IrGe2 (P6/mmm)

IrGe2 was built from IrGe2 (Fm-3m; itself a constructed crystal) by relaxing it anew from the AlB2 type structure.

r2SCAN: meta-GGA DFT (our DFT code), gave the structure
HSE06: hybrid DFT (our DFT code), relaxed for itself
PBEsol: plane-wave DFT (our DFT code), relaxed for itself
HISS+SOC: hybrid DFT (our DFT code), relaxed for itself

Computing times, on virtual CPUs of a shared AMD EPYC server
Method | k-points | One run
r2SCAN (our DFT code) | 12×12×10 | 20 s on 1 CPU
r2SCAN (VASP) | 12×12×10 | not given
PBEsol (our DFT code) | 12×12×10 | 20 s on 1 CPU
LAK (VASP) | 12×12×10 | not given
MS-PBEl (VASP) | 12×12×10 | not given
HSE06 (our DFT code) | 10×10×8 | 24 s on 4 CPUs
HISS+SOC (our DFT code) | 10×10×8 | 48 s on 12 CPUs
RPA@r2SCAN (VASP) | n/a | not given
One run is the wall time to compute the 3-atom cell from scratch, at fixed geometry with those k-points, plus any analysis of its bands, orbitals and charges, which differs between methods. The RPA's time for a cell covers about twenty starts of its program, on the primitive cell and several k-meshes, which count as one run.

The cell's proportions changed by 73% as it relaxed. A machine-learned potential finds that this structure, once disturbed, distorts and gains at least 533 meV per atom. The Fermi velocity is from interpolated bands, which at times puts it 10 to 20% too low. HSE06 tends to make a metal's bands too wide and its moments too large, so a GGA is often nearer to measurement. HISS+SOC tends to make a metal's bands too wide and its moments too large, so a GGA is often nearer to measurement. HISS is a doubly range-separated hybrid on PBE, with exact exchange only at middle range. The density of states is a broadened average over interpolated bands, and can be 20% or more from the value at the Fermi level itself.

The crystal is hexagonal (P6/mmm). Its primitive cell in extended XYZ format, in Å:
3
Lattice="4.4725 0 0 -2.2362 3.8733 0 0 0 2.7707" pbc="T T T"
Ir 0 0 0
Ge 0 2.582 1.385
Ge 2.236 1.291 1.385

Property | r2SCAN | HSE06 | PBEsol | HISS+SOC
Formation energy (eV/atom) | 0.691 | 0.606 | 0.498 | n/a
Volume per atom (Å³) | 16.00 | 15.94 | 15.82 | 15.74
Density of states at E_F (states/eV per atom) | 0.80 | 0.63 | 0.83 | 0.54
Highest phonon at Γ (cm⁻¹) | n/a | 180 | 189 | 191
Mean Fermi velocity (10⁵ m/s) | 5.3 | 6.8 | 5.3 | 6.5

It has no band gap in r2SCAN, and the states at the Fermi level are mainly Ir d and Ge p. It has none in HSE06 or HISS+SOC either.

At 0 K, PBEsol finds it unstable against strain. In r2SCAN another structure, of space group Fm-3m, lies 905 meV/atom lower. The RPA's numerical error is about 5 meV per atom in a crystal with a clear gap and 15 in one without, or at times three times that, so it doesn't resolve smaller differences. In RPA@r2SCAN (VASP), at the r2SCAN geometry, this crystal's formation energy from the elements is 0.659 eV/atom, and another structure, of space group Fm-3m, lies 818 meV/atom lower.